Relaxed structures from a DFT study of a regular O atom near the interface of amorphous HfO2 on amorphous InGa3Zn2O8

They can include metastable forms and reference structures, such as a clean host or a free molecule. Learned potentials proposed many of the starting structures, and made any amorphous part.

A reaction's end (Ga30HHf40In10O160Zn20, charge +1), relaxed in r2SCAN:
261
Lattice="11 0 0 0 11 0 0 0 25.96" pbc="T T T"
O 6.167 8.441 0.033
Ga 0.866 4.84 0.182
O 0.629 1.307 0.344
Ga 1.765 9.39 0.554
O 4.224 -0.001 0.689
O 4.472 5.728 0.807
O 10.184 5.88 0.928
O 0.332 8.228 0.903
O 3.377 8.441 0.938
Zn 4.75 1.892 1.011
In 9.751 2.415 1.08
O 7.693 9.972 1.265
O 1.732 5.627 1.609
Zn 7.273 0.848 1.661
O 7.129 5.85 1.678
Zn 7.027 7.992 1.734
In 9.776 9.805 1.774
Zn 5.665 4.556 2.008
O 1.115 10.428 1.968
Ga 1.43 1.327 2.089
Ga 4.446 9.723 2.064
O 6.24 2.627 2.16
Ga 0.46 6.832 2.236
O 3.185 2.008 2.281
O 0.502 2.955 2.344
O 8.913 7.808 2.353
O 9.296 0.849 2.476
Ga 8.834 5.729 2.469
In 3.383 6.657 2.491
O 8.985 3.805 2.642
O 5.779 0.013 2.949
O 5.195 8.027 2.899
O 1.696 7.867 3.157
O 4.305 4.864 3.52
O 3.382 10.084 3.547
Zn 7.554 2.904 3.623
Zn 2.912 3.437 3.551
O 10.508 5.905 3.553
Ga 10.822 4.033 3.68
Ga 1.503 9.666 3.737
Zn 4.09 0.873 3.751
O 10.346 9.636 3.937
O 1.189 0.769 4.098
O 8.081 6.125 4.288
Ga 6.782 10.713 4.432
In 10.095 0.789 4.482
In 9.167 7.926 4.479
O 1.524 4.299 4.588
H 1.692 5.246 4.735
Ga 5.625 8.022 4.683
O 7.206 8.966 4.76
O 8.024 1.005 4.95
O 10.118 2.948 5.02
O 3.076 6.633 4.991
O 3.58 2.119 5.123
O 6.53 3.61 5.076
Ga 4.255 5.312 5.352
Ga 7.279 5.172 5.564
O 5.797 6.418 5.643
O 1.626 9.334 5.617
O 5.78 0.307 5.883
In 1.884 1.166 6.043
Ga 2.691 7.97 6.131
Zn 5.061 2.747 6.182
O 4.573 8.63 6.246
O 9.79 7.873 6.452
O 10.812 0.317 6.559
Zn 0.024 9.316 6.726
Ga 7.493 1.092 6.777
Ga 10.478 3.392 6.76
O 4.275 4.442 6.941
Ga 4.76 10.33 7.048
O 1.085 2.642 7.29
O 10.542 5.129 7.308
O 7.922 5.204 7.283
O 3.075 0.006 7.381
Zn 5.67 7.274 7.432
O 6.34 2.286 7.566
O 9.111 2.317 7.571
Ga 9.155 6.607 7.629
O 2.033 7.447 7.764
O 8.347 10.738 7.759
Ga 9.944 0.638 8.219
O 7.426 7.654 8.166
Zn 0.947 5.865 8.301
O 5.822 10.372 8.512
In 7.716 3.583 8.687
O 0.423 9.815 8.669
Ga 7.471 9.409 8.84
Ga 4.256 4.617 8.865
O 4.582 6.632 8.88
Ga 2.236 10.311 8.903
Zn 1.779 2.647 9.016
Zn 5.488 1.469 9.166
O 3.793 2.816 9.156
O 10.224 6.894 9.215
Ga 2.874 7.363 9.478
O 2.408 5.438 9.609
O 3.506 9.152 9.564
O 6.05 4.59 9.652
O 1.967 0.757 9.956
O 9.926 0.996 10.045
Ga 10.742 8.69 10.029
O 7.189 2.011 10.068
O 8.956 9.32 10.112
In 6.334 6.625 10.218
O 8.877 4.148 10.438
O 6.434 8.823 10.458
O 1.365 7.83 10.613
Ga 9.575 5.856 10.682
Ga 4.866 9.84 10.724
O 4.851 0.655 10.762
O 1.147 3.122 10.752
Ga 8.32 0.911 11.018
Zn 0.515 0.439 11.146
In 3.334 1.966 11.207
O 8.168 6.858 11.162
Ga 1.859 4.769 11.443
Zn 7.207 3.454 11.537
O 3.576 4.005 11.668
O 10.988 5.304 11.688
Ga 7.965 8.797 11.684
O 5.069 6.68 11.871
O 0.089 9.592 11.851
In 10.269 3.13 12.02
O 7.697 10.658 12.206
O 4.525 9.341 12.427
O 8.339 2.091 12.493
Ga 4.738 5.054 12.541
Ga 1.145 8.022 12.505
O 10.974 1.278 12.81
O 2.12 6.303 12.828
O 2.805 0.912 12.916
O 6.253 4.13 12.978
Zn 5.709 8.029 13.222
O 1.301 3.707 13.314
O 10.591 7.388 13.399
O 7.61 8.213 13.37
Zn 10.371 10.4 13.463
Zn 3.451 10.201 13.656
O 9.717 4.175 13.816
Hf 0.251 5.504 13.878
Hf 7.404 0.794 14.089
Hf 1.557 1.921 14.1
O 2.103 8.604 14.067
O 4.3 5.226 14.38
Zn 8.925 7.43 14.546
O 5.714 2.014 14.699
Hf 3.175 6.907 14.724
O 8.922 10.667 14.725
Hf 5.752 4.006 15.047
O 4.916 7.923 14.982
O 0.544 10.807 15.042
O 8.447 2.124 15.333
O 6.118 10.601 15.261
O 1.658 5.648 15.375
O 3.015 2.419 15.494
O 3.294 10.558 15.544
O 7.339 5.052 15.596
O 10.07 5.938 15.614
O 0.37 2.218 15.737
Hf 9.14 4.067 15.82
Hf 9.936 0.846 16.096
Hf 4.593 0.976 16.111
O 7.941 7.866 16.16
Hf 1.548 9.452 16.16
Hf 6.159 8.854 16.431
O 2.687 7.663 16.608
O 10.982 8.098 16.7
O 5.402 3.949 17.029
Hf 1.817 2.987 17.148
O 10.951 4.117 17.074
Hf 0.68 6.199 17.09
O 10.127 10.374 17.482
O 5.944 1.21 17.6
O 5.47 7.184 17.564
O 8.433 4.269 17.734
Hf 9.127 8.485 17.738
Hf 6.842 5.624 17.805
O 9.51 1.831 17.869
O 3.489 1.869 17.885
O 4.931 9.717 17.918
O 7.49 9.698 17.886
O 2.138 10.073 17.903
O 2.178 4.819 18.019
Hf 3.673 8.078 18.438
O 1.038 1.765 18.548
O 8.229 6.844 18.692
Hf 5.266 2.839 18.794
Hf 10.041 3.647 18.911
O 10.74 5.764 18.919
O 1.643 7.508 18.993
Hf 10.056 0.41 19.236
Hf 6.393 10.933 19.198
Hf 2.669 0.489 19.309
O 6.078 4.759 19.429
O 10.122 8.437 19.544
O 3.824 6.447 19.672
O 6.904 2.096 19.791
Hf 1.769 5.614 19.927
O 4.622 0.927 19.985
O 3.247 9.417 20.097
O 8.343 10.804 20.104
O 0.756 10.79 20.183
O 0.729 3.885 20.318
O 8.863 4.531 20.309
O 9.851 2.072 20.441
O 4.174 3.435 20.429
Hf 9.445 6.511 20.459
Hf 0.954 8.771 20.511
O 6.111 9.732 20.893
O 2.364 1.578 21.126
Hf 4.724 5.317 21.172
Hf 7.578 3.263 21.275
O 0.387 6.786 21.281
O 8.027 7.683 21.33
Hf 0.555 2.257 21.5
O 2.645 5.589 21.754
Hf 8.06 9.636 21.784
Hf 4.358 9.039 21.867
O 10.235 9.452 21.927
Hf 4.203 1.994 21.988
O 6.616 4.908 21.996
O 5.259 7.17 22.018
O 2.265 8.434 22.146
O 6.211 2.141 22.511
O 9.108 5.754 22.55
O 4.246 10.953 22.535
O 8.691 2.781 22.909
O 4.223 3.953 22.902
Hf 7.186 6.697 22.955
O 0.485 3.455 23.097
Hf 1.605 6.765 23.075
O 0.409 0.926 23.212
O 7.053 8.755 23.433
O 8.618 10.763 23.46
Hf 10.628 10.151 23.719
Hf 9.685 4.321 23.811
O 3.167 1.704 24.015
O 0.337 8.219 23.991
O 4.22 8.905 24.029
Hf 7.088 2.231 24.402
O 3.052 6.333 24.434
O 0.266 5.792 24.511
O 5.731 5.97 24.495
Hf 1.268 2.163 24.643
Hf 3.913 10.854 24.564
O 6.061 0.339 24.738
Hf 4.111 4.462 24.773
O 8.341 6.825 24.782
O 1.913 10.3 24.948
O 8.009 4.007 24.971
Hf 7.454 9.923 25.096
O 5.413 3.02 25.443
Hf 4.55 7.445 25.376
Hf 10.142 7.365 25.372
O 10.659 3.502 25.518
O 2.308 3.805 25.453
O 9.555 9.451 25.451
Zn 7.202 5.531 25.77
O 8.216 1.38 25.896

A reaction's end (Ga30HHf40In10O160Zn20, charge +1), relaxed in r2SCAN:
261
Lattice="11 0 0 0 11 0 0 0 25.96" pbc="T T T"
Ga 0.836 4.851 0.123
O 0.606 1.31 0.391
Ga 1.82 9.377 0.513
O 0.668 7.968 0.651
O 4.283 10.974 0.653
O 4.479 5.773 0.8
O 10.303 5.844 0.906
O 3.43 8.452 0.933
Zn 4.775 1.869 0.96
In 9.73 2.421 1.098
O 7.708 9.838 1.369
Zn 7.258 0.798 1.71
O 1.87 5.309 1.729
O 7.259 5.959 1.722
Zn 7.012 7.96 1.746
In 9.784 9.906 1.825
O 1.004 10.321 1.937
Zn 5.703 4.64 2.04
Ga 1.383 1.27 2.134
O 6.125 2.677 2.145
Ga 4.489 9.749 2.066
O 3.158 1.935 2.179
Ga 0.17 7.092 2.264
O 0.537 2.946 2.442
H 1.171 5.236 2.411
O 9.388 7.809 2.402
O 9.275 0.871 2.502
O 8.792 3.665 2.515
In 3.389 6.784 2.495
Ga 8.931 5.501 2.566
Zn 2.878 3.658 2.909
O 5.208 8.068 2.859
O 5.785 0.053 2.964
O 1.593 7.838 3.153
O 4.286 4.947 3.429
O 10.711 5.636 3.422
O 3.343 10.113 3.476
Zn 7.459 2.819 3.611
Zn 4.061 0.935 3.733
Ga 1.488 9.67 3.759
Ga 0.242 3.963 3.968
O 10.286 9.706 4.048
O 1.184 0.731 4.078
O 8.293 6.061 4.304
In 10.079 0.817 4.544
In 9.051 8.019 4.546
Ga 6.753 10.656 4.466
O 1.975 4.256 4.583
O 7.097 8.883 4.65
Ga 5.422 7.892 4.709
O 8.003 0.989 4.948
O 3.442 6.94 4.866
O 10.233 2.954 5.089
O 6.601 3.582 5.099
O 3.685 1.983 5.239
Ga 3.526 5.105 5.213
Ga 7.256 5.2 5.531
O 1.624 9.327 5.611
O 5.907 6.431 5.676
O 5.854 0.224 5.965
In 1.92 1.228 6.044
Zn 5.066 2.903 6.173
Ga 2.762 8.044 6.165
O 4.589 8.676 6.353
O 9.759 7.906 6.482
O 10.838 0.348 6.586
Zn 0.023 9.336 6.714
Ga 7.441 1.088 6.783
Ga 10.452 3.397 6.863
O 4.108 4.542 6.866
Ga 4.756 10.361 7.136
O 1.096 2.683 7.308
O 7.945 5.195 7.265
O 10.549 5.155 7.308
O 3.048 0.004 7.405
Zn 5.686 7.185 7.408
O 6.311 2.318 7.567
O 9.096 2.314 7.6
Ga 9.131 6.616 7.642
O 2.048 7.428 7.731
O 8.332 10.739 7.764
Ga 9.929 0.628 8.232
O 7.42 7.643 8.22
Zn 0.934 5.884 8.318
O 5.812 10.418 8.614
In 7.688 3.607 8.677
O 0.404 9.82 8.675
Ga 4.209 4.662 8.813
O 4.565 6.652 8.884
Ga 7.46 9.412 8.861
Ga 2.21 10.332 8.919
Zn 1.78 2.656 9.03
O 3.781 2.858 9.149
Zn 5.465 1.536 9.187
O 10.216 6.904 9.226
Ga 2.874 7.389 9.469
O 6.018 4.618 9.601
O 2.39 5.463 9.614
O 3.491 9.177 9.568
O 1.954 0.776 9.976
Ga 10.729 8.695 10.032
O 9.915 1.002 10.057
O 7.182 2.041 10.078
O 8.95 9.332 10.13
In 6.33 6.64 10.204
O 8.868 4.162 10.439
O 6.432 8.828 10.483
O 1.361 7.847 10.607
Ga 9.562 5.87 10.691
Ga 4.879 9.886 10.694
O 4.847 0.706 10.791
O 1.138 3.142 10.762
Ga 8.305 0.926 11.02
Zn 0.502 0.449 11.16
In 3.319 1.993 11.221
O 8.155 6.862 11.189
Ga 1.852 4.798 11.434
Zn 7.217 3.47 11.542
O 3.557 4.023 11.685
O 10.982 5.322 11.692
Ga 7.959 8.803 11.695
O 5.067 6.693 11.866
O 0.086 9.604 11.858
In 10.266 3.141 12.017
O 7.692 10.674 12.214
O 4.523 9.37 12.402
O 8.338 2.103 12.502
Ga 4.737 5.069 12.53
Ga 1.144 8.041 12.501
O 10.965 1.291 12.826
O 2.115 6.322 12.825
O 2.793 0.927 12.925
O 6.25 4.142 12.973
Zn 5.695 8.055 13.2
O 1.29 3.721 13.328
O 10.59 7.408 13.403
O 7.598 8.239 13.388
Zn 10.361 10.404 13.468
Zn 3.457 10.22 13.641
O 9.709 4.193 13.812
Hf 0.248 5.52 13.873
Hf 7.407 0.806 14.086
Hf 1.551 1.937 14.103
O 2.107 8.62 14.063
O 4.299 5.239 14.375
Zn 8.921 7.444 14.54
O 5.719 2.026 14.695
Hf 3.178 6.92 14.712
O 8.915 10.673 14.736
Hf 5.747 4.018 15.036
O 4.916 7.941 14.973
O 0.529 10.802 15.048
O 8.456 2.135 15.338
O 6.116 10.615 15.263
O 1.659 5.665 15.368
O 3.022 2.436 15.493
O 3.296 10.575 15.534
O 7.335 5.066 15.591
O 10.07 5.954 15.614
O 0.384 2.204 15.756
Hf 9.135 4.082 15.809
Hf 9.933 0.849 16.105
Hf 4.597 0.988 16.105
Hf 1.559 9.462 16.146
O 7.941 7.866 16.164
Hf 6.164 8.863 16.417
O 2.692 7.671 16.6
O 10.985 8.113 16.697
O 5.406 3.954 17.021
Hf 1.823 2.996 17.145
O 10.955 4.124 17.061
Hf 0.68 6.213 17.075
O 10.118 10.384 17.499
O 5.95 1.215 17.602
O 5.471 7.194 17.552
O 8.436 4.276 17.725
Hf 9.131 8.495 17.735
Hf 6.848 5.638 17.788
O 9.51 1.833 17.884
O 3.495 1.876 17.883
O 4.938 9.725 17.915
O 7.491 9.704 17.887
O 2.145 10.087 17.893
O 2.184 4.83 18.014
Hf 3.68 8.092 18.423
O 1.043 1.792 18.562
O 8.232 6.851 18.691
Hf 5.275 2.849 18.784
Hf 10.047 3.647 18.898
O 10.746 5.769 18.907
O 1.647 7.517 18.98
Hf 6.393 10.934 19.196
Hf 10.053 0.414 19.253
Hf 2.669 0.5 19.302
O 6.07 4.782 19.413
O 10.126 8.44 19.541
O 3.835 6.474 19.675
O 6.908 2.107 19.794
Hf 1.775 5.622 19.908
O 4.626 0.934 19.986
O 3.253 9.426 20.086
O 8.335 10.811 20.113
O 0.768 10.795 20.171
O 0.724 3.904 20.327
O 8.857 4.527 20.282
O 4.179 3.443 20.415
Hf 9.452 6.504 20.442
O 9.849 2.081 20.459
Hf 0.961 8.777 20.493
O 6.122 9.727 20.907
O 2.366 1.59 21.128
Hf 4.744 5.324 21.148
Hf 7.606 3.252 21.276
O 0.397 6.793 21.265
O 8.05 7.684 21.337
Hf 0.562 2.279 21.505
O 2.656 5.584 21.735
Hf 8.073 9.634 21.794
Hf 4.36 9.035 21.852
O 10.231 9.508 21.903
Hf 4.213 1.999 21.967
O 6.63 4.899 21.983
O 5.28 7.167 22.035
O 2.279 8.435 22.13
O 6.222 2.131 22.513
O 9.115 5.712 22.512
O 4.239 10.955 22.512
O 8.694 2.769 22.93
O 4.234 3.96 22.878
Hf 7.215 6.675 22.953
Hf 1.631 6.759 23.042
O 0.481 3.443 23.122
O 0.422 0.928 23.218
O 7.14 8.728 23.473
O 8.643 10.757 23.502
Hf 10.634 10.163 23.711
Hf 9.67 4.321 23.828
O 0.293 8.21 23.886
O 3.175 1.718 24.016
O 4.226 8.909 24.015
Hf 7.1 2.183 24.399
O 3.078 6.332 24.413
O 0.291 5.774 24.454
O 5.77 5.936 24.51
Hf 3.936 10.859 24.536
O 6.076 0.292 24.697
Hf 1.274 2.142 24.663
Hf 4.132 4.454 24.744
O 8.408 6.693 24.764
O 1.921 10.34 24.939
O 8.031 3.933 25.039
Hf 7.485 9.916 25.135
Hf 10.196 7.365 25.32
O 5.421 2.991 25.384
O 2.304 3.828 25.445
Hf 4.586 7.437 25.355
O 10.66 3.472 25.521
O 9.62 9.427 25.523
Zn 7.241 5.49 25.811
O 8.168 1.253 25.938
O 6.215 8.42 25.951

A reaction's end (Ga30HHf40In10O160Zn20, charge +1), relaxed in r2SCAN:
261
Lattice="11 0 0 0 11 0 0 0 25.96" pbc="T T T"
Ga 0.874 4.91 0.179
O 0.59 1.318 0.37
Ga 1.831 9.408 0.492
O 0.695 7.982 0.578
O 4.239 10.997 0.645
O 4.495 5.767 0.762
O 3.432 8.469 0.91
Zn 4.751 1.893 0.953
O 10.235 5.9 0.954
In 9.713 2.421 1.075
O 7.706 9.828 1.399
Zn 7.242 0.808 1.719
O 7.233 5.988 1.74
O 1.754 5.45 1.756
Zn 6.955 7.98 1.767
In 9.773 9.921 1.85
O 0.991 10.329 1.923
Ga 1.388 1.259 2.118
O 6.147 2.663 2.128
Zn 5.688 4.623 2.053
Ga 4.454 9.773 2.066
O 3.135 2.002 2.16
Ga 0.249 7.141 2.185
O 0.532 2.919 2.443
O 9.469 7.812 2.443
O 9.261 0.891 2.513
O 8.814 3.692 2.49
Ga 8.95 5.528 2.481
In 3.357 6.771 2.451
Zn 2.688 3.816 2.668
H 0.646 5.335 2.773
O 5.153 8.076 2.854
O 5.763 0.061 2.95
O 1.6 7.884 3.154
O 4.23 4.92 3.365
O 10.867 5.52 3.421
O 3.316 10.179 3.459
Zn 7.499 2.819 3.588
Zn 4.045 1.019 3.692
Ga 1.485 9.697 3.775
Ga 0.272 3.796 4.043
O 1.173 0.745 4.09
O 10.294 9.721 4.062
O 8.462 6.013 4.288
Ga 6.738 10.641 4.44
In 10.066 0.789 4.58
O 1.994 4.108 4.594
In 9.065 8.03 4.553
O 7.101 8.863 4.564
Ga 5.41 7.877 4.689
O 3.435 6.872 4.867
O 7.99 0.965 4.952
O 10.159 2.918 5.136
O 6.618 3.602 5.051
Ga 3.51 5.021 5.16
O 3.748 1.91 5.304
Ga 7.337 5.192 5.482
O 6.004 6.441 5.62
O 1.636 9.301 5.615
O 5.879 0.141 5.979
In 1.949 1.213 6.054
Zn 5.111 2.915 6.158
Ga 2.757 7.99 6.152
O 4.586 8.631 6.335
O 9.762 7.9 6.49
O 10.853 0.33 6.605
Zn 0.047 9.316 6.734
Ga 7.429 1.021 6.79
O 4.148 4.55 6.833
Ga 10.451 3.374 6.907
Ga 4.748 10.312 7.137
O 7.963 5.173 7.242
O 1.114 2.678 7.3
O 10.561 5.141 7.306
Zn 5.701 7.114 7.372
O 3.048 10.966 7.417
O 6.332 2.29 7.551
O 9.115 2.289 7.642
Ga 9.134 6.601 7.644
O 2.038 7.422 7.736
O 8.346 10.703 7.774
O 7.418 7.612 8.223
Ga 9.938 0.598 8.252
Zn 0.933 5.874 8.331
O 5.813 10.394 8.611
In 7.694 3.587 8.669
O 0.401 9.812 8.691
Ga 4.218 4.649 8.787
O 4.569 6.635 8.86
Ga 7.459 9.383 8.865
Ga 2.211 10.311 8.933
Zn 1.786 2.642 9.029
O 3.787 2.85 9.135
Zn 5.463 1.523 9.173
O 10.216 6.888 9.229
Ga 2.879 7.373 9.466
O 6.026 4.607 9.578
O 2.397 5.454 9.614
O 3.495 9.157 9.578
O 1.956 0.767 9.978
Ga 10.729 8.682 10.044
O 9.913 0.981 10.075
O 7.176 2.029 10.079
O 8.951 9.307 10.137
In 6.33 6.628 10.192
O 8.869 4.149 10.438
O 6.436 8.814 10.487
O 1.361 7.838 10.608
Ga 9.558 5.858 10.694
Ga 4.885 9.875 10.694
O 4.844 0.695 10.778
O 1.139 3.134 10.757
Ga 8.299 0.918 11.027
Zn 0.508 0.445 11.169
In 3.324 1.986 11.219
O 8.149 6.844 11.194
Ga 1.854 4.787 11.433
Zn 7.213 3.463 11.537
O 3.558 4.013 11.683
O 10.986 5.315 11.688
Ga 7.96 8.79 11.702
O 5.061 6.691 11.851
O 0.092 9.602 11.866
In 10.264 3.136 12.016
O 7.695 10.663 12.223
O 4.534 9.371 12.405
O 8.331 2.099 12.505
Ga 4.732 5.07 12.525
Ga 1.149 8.04 12.502
O 10.963 1.292 12.831
O 2.119 6.32 12.826
O 2.793 0.926 12.924
O 6.248 4.145 12.963
Zn 5.696 8.044 13.199
O 1.293 3.719 13.324
O 10.592 7.405 13.395
O 7.598 8.226 13.394
Zn 10.361 10.403 13.475
Zn 3.467 10.222 13.641
O 9.711 4.196 13.807
Hf 0.252 5.521 13.867
Hf 7.41 0.809 14.091
Hf 1.551 1.936 14.105
O 2.111 8.625 14.063
O 4.303 5.247 14.37
Zn 8.92 7.435 14.547
O 5.721 2.033 14.695
Hf 3.179 6.926 14.713
O 8.919 10.68 14.747
Hf 5.753 4.027 15.029
O 4.917 7.948 14.974
O 0.532 10.815 15.053
O 8.456 2.143 15.343
O 6.117 10.625 15.271
O 1.66 5.669 15.368
O 3.021 2.443 15.492
O 3.304 10.584 15.532
O 7.338 5.08 15.578
O 10.07 5.966 15.606
O 0.382 2.217 15.757
Hf 9.135 4.093 15.803
Hf 9.934 0.861 16.113
Hf 4.596 1.004 16.108
Hf 1.566 9.477 16.146
O 7.939 7.88 16.17
Hf 6.164 8.875 16.422
O 2.689 7.682 16.6
O 10.983 8.132 16.694
O 5.412 3.962 17.014
Hf 1.823 3.017 17.141
O 10.953 4.141 17.056
Hf 0.679 6.232 17.07
O 10.117 10.403 17.514
O 5.946 1.227 17.61
O 5.464 7.206 17.551
O 8.434 4.29 17.713
Hf 9.131 8.515 17.738
Hf 6.848 5.656 17.782
O 9.507 1.848 17.896
O 3.493 1.9 17.885
O 4.941 9.735 17.928
O 7.489 9.72 17.894
O 2.151 10.116 17.888
O 2.182 4.85 18.014
Hf 3.678 8.108 18.423
O 1.038 1.823 18.562
O 8.23 6.868 18.687
Hf 5.276 2.87 18.785
Hf 10.045 3.664 18.891
O 10.744 5.789 18.897
O 1.645 7.539 18.976
Hf 6.387 10.951 19.204
Hf 10.048 0.433 19.269
Hf 2.656 0.531 19.306
O 6.053 4.811 19.401
O 10.126 8.459 19.544
O 3.83 6.5 19.683
O 6.903 2.126 19.803
Hf 1.773 5.646 19.906
O 4.614 0.954 19.991
O 3.242 9.441 20.088
O 8.328 10.83 20.119
O 0.772 10.808 20.16
O 0.709 3.938 20.329
O 8.838 4.541 20.256
O 4.173 3.466 20.411
Hf 9.454 6.515 20.431
O 9.838 2.105 20.483
Hf 0.964 8.795 20.492
O 6.123 9.752 20.934
O 2.344 1.633 21.134
Hf 4.743 5.341 21.148
Hf 7.628 3.258 21.288
O 0.398 6.815 21.256
O 8.055 7.704 21.327
Hf 0.545 2.338 21.534
O 2.649 5.601 21.735
Hf 4.351 9.052 21.848
Hf 8.079 9.651 21.803
O 10.227 9.566 21.894
Hf 4.204 2.023 21.962
O 6.635 4.906 21.972
O 5.293 7.188 22.033
O 2.273 8.45 22.142
O 6.221 2.144 22.516
O 9.135 5.71 22.468
O 4.21 10.976 22.5
O 4.236 3.983 22.875
Hf 7.231 6.673 22.932
O 8.683 2.826 22.978
Hf 1.617 6.771 23.041
O 0.409 0.975 23.23
O 0.453 3.505 23.152
O 7.23 8.704 23.516
O 8.634 10.796 23.508
Hf 10.628 10.202 23.711
O 0.235 8.221 23.845
Hf 9.631 4.399 23.903
O 3.156 1.747 24.014
O 4.248 8.934 24.004
Hf 7.097 2.178 24.401
O 3.087 6.355 24.395
O 0.309 5.812 24.509
O 5.787 5.955 24.492
Hf 3.915 10.885 24.521
O 6.052 0.297 24.689
Hf 1.26 2.205 24.669
Hf 4.136 4.473 24.749
O 8.468 6.516 24.726
O 1.903 10.336 24.901
O 8.033 3.883 25.141
Hf 7.483 9.95 25.157
Hf 10.171 7.399 25.304
Hf 4.594 7.456 25.334
O 5.414 2.998 25.376
O 2.327 3.846 25.486
O 9.603 9.434 25.528
O 10.681 3.536 25.568
Zn 7.194 5.468 25.831
O 8.157 1.197 25.931
O 6.229 8.428 25.945
